Relaxed structures: Ta2AgAl3

Films of Ta2AgAl3 with (10-10) faces were cut to different thicknesses. Each has the bulk's composition, and bare surfaces. Indices refer to the conventional cell of the ordered crystal (P63/mmc). The in-plane lattice was held at the bulk's, and all atoms relaxed.

The (10-10) surface of Ta2AgAl3 (P63/mmc), 4.5 Å film, relaxed in r2SCAN:
12
Lattice="5.193 0 0 0 8.1111 0 0 0 16.098" pbc="T T F"
Al 2.596 2.028 6.36
Ta 0 0.625 6.856
Ta 0 3.43 6.856
Al 1.23 6.083 7.125
Al 3.963 6.083 7.125
Ag 2.596 0 8.049
Ag 2.596 4.056 8.049
Al 1.23 2.028 8.973
Al 3.963 2.028 8.973
Ta 0 4.681 9.242
Ta 0 7.486 9.242
Al 2.596 6.083 9.738

The (10-10) surface of Ta2AgAl3 (P63/mmc), 4.5 Å film, relaxed in PBEsol:
12
Lattice="5.1741 0 0 0 8.0849 0 0 0 16.098" pbc="T T F"
Al 2.587 2.021 6.334
Ta 0 0.678 6.912
Ta 0 3.365 6.912
Al 1.238 6.064 7.056
Al 3.936 6.064 7.056
Ag 2.587 0 8.049
Ag 2.587 4.042 8.049
Al 1.238 2.021 9.042
Al 3.936 2.021 9.042
Ta 0 4.72 9.186
Ta 0 7.407 9.186
Al 2.587 6.064 9.764

The (10-10) surface of Ta2AgAl3 (P63/mmc), 9.0 Å film, relaxed in r2SCAN:
24
Lattice="5.193 0 0 0 8.1111 0 0 0 20.5789" pbc="T T F"
Al 2.596 2.028 6.256
Ta 0 0.689 6.854
Ta 0 3.367 6.854
Al 1.19 6.083 7.183
Al 4.003 6.083 7.183
Ag 2.596 4.072 7.922
Ag 2.596 8.095 7.922
Al 1.286 2.028 8.894
Al 3.907 2.028 8.894
Ta 0 4.593 9.516
Al 2.596 6.083 9.504
Ta 0 7.574 9.516
Ta 2.596 0.537 11.063
Al 0 2.028 11.075
Ta 2.596 3.518 11.063
Al 1.311 6.083 11.685
Al 3.882 6.083 11.685
Ag 0 0.017 12.657
Ag 0 4.039 12.657
Al 1.407 2.028 13.396
Al 3.786 2.028 13.396
Ta 2.596 4.744 13.725
Ta 2.596 7.423 13.725
Al 0 6.083 14.323

The (10-10) surface of Ta2AgAl3 (P63/mmc), 9.0 Å film, relaxed in PBEsol:
24
Lattice="5.1741 0 0 0 8.0849 0 0 0 20.5789" pbc="T T F"
Al 2.587 2.021 6.248
Ta 0 0.689 6.878
Ta 0 3.353 6.878
Al 1.19 6.064 7.168
Al 3.984 6.064 7.168
Ag 2.587 4.057 7.938
Ag 2.587 8.07 7.938
Al 1.283 2.021 8.902
Al 3.891 2.021 8.902
Ta 0 4.581 9.514
Al 2.587 6.064 9.502
Ta 0 7.546 9.514
Ta 2.587 0.539 11.065
Al 0 2.021 11.077
Ta 2.587 3.504 11.065
Al 1.304 6.064 11.677
Al 3.87 6.064 11.677
Ag 0 0.015 12.641
Ag 0 4.028 12.641
Al 1.397 2.021 13.411
Al 3.777 2.021 13.411
Ta 2.587 4.732 13.701
Ta 2.587 7.396 13.701
Al 0 6.064 14.331

The (10-10) surface of Ta2AgAl3 (P63/mmc), 13.4 Å film, relaxed in r2SCAN:
36
Lattice="5.193 0 0 0 8.1111 0 0 0 25.0598" pbc="T T F"
Al 2.596 2.028 6.243
Ta 0 0.684 6.831
Ta 0 3.371 6.831
Al 1.188 6.083 7.189
Al 4.005 6.083 7.189
Ag 2.596 4.08 7.921
Ag 2.596 8.087 7.921
Al 1.287 2.028 8.86
Al 3.906 2.028 8.86
Ta 0 4.579 9.519
Al 2.596 6.083 9.527
Ta 0 7.588 9.519
Ta 2.596 0.572 11.041
Al 0 2.028 11.009
Ta 2.596 3.484 11.041
Al 1.347 6.083 11.717
Al 3.846 6.083 11.717
Ag 0 0 12.53
Ag 0 4.056 12.53
Al 1.347 2.028 13.342
Al 3.846 2.028 13.342
Ta 2.596 4.628 14.018
Ta 2.596 7.539 14.018
Al 0 6.083 14.051
Ta 0 0.523 15.541
Al 2.596 2.028 15.533
Ta 0 3.532 15.541
Al 1.287 6.083 16.2
Al 3.906 6.083 16.2
Ag 2.596 0.025 17.139
Ag 2.596 4.031 17.139
Al 1.188 2.028 17.871
Al 4.005 2.028 17.871
Ta 0 4.74 18.229
Ta 0 7.427 18.229
Al 2.596 6.083 18.816

The (10-10) surface of Ta2AgAl3 (P63/mmc), 13.4 Å film, relaxed in PBEsol:
36
Lattice="5.1741 0 0 0 8.0849 0 0 0 25.0598" pbc="T T F"
Al 2.587 2.021 6.244
Ta 0 0.684 6.862
Ta 0 3.358 6.862
Al 1.188 6.064 7.179
Al 3.986 6.064 7.179
Ag 2.587 4.066 7.947
Ag 2.587 8.061 7.947
Al 1.284 2.021 8.874
Al 3.89 2.021 8.874
Ta 0 4.569 9.526
Al 2.587 6.064 9.533
Ta 0 7.558 9.526
Al 0 2.021 11.015
Ta 2.587 0.572 11.051
Ta 2.587 3.471 11.051
Al 1.343 6.064 11.719
Al 3.831 6.064 11.719
Ag 0 0 12.53
Ag 0 4.042 12.53
Al 1.343 2.021 13.341
Al 3.831 2.021 13.341
Ta 2.587 4.614 14.009
Al 0 6.064 14.045
Ta 2.587 7.513 14.009
Ta 0 0.526 15.534
Al 2.587 2.021 15.527
Ta 0 3.516 15.534
Al 1.284 6.064 16.186
Al 3.89 6.064 16.186
Ag 2.587 0.024 17.113
Ag 2.587 4.019 17.113
Al 1.188 2.021 17.881
Al 3.986 2.021 17.881
Ta 0 4.727 18.198
Ta 0 7.4 18.198
Al 2.587 6.064 18.815
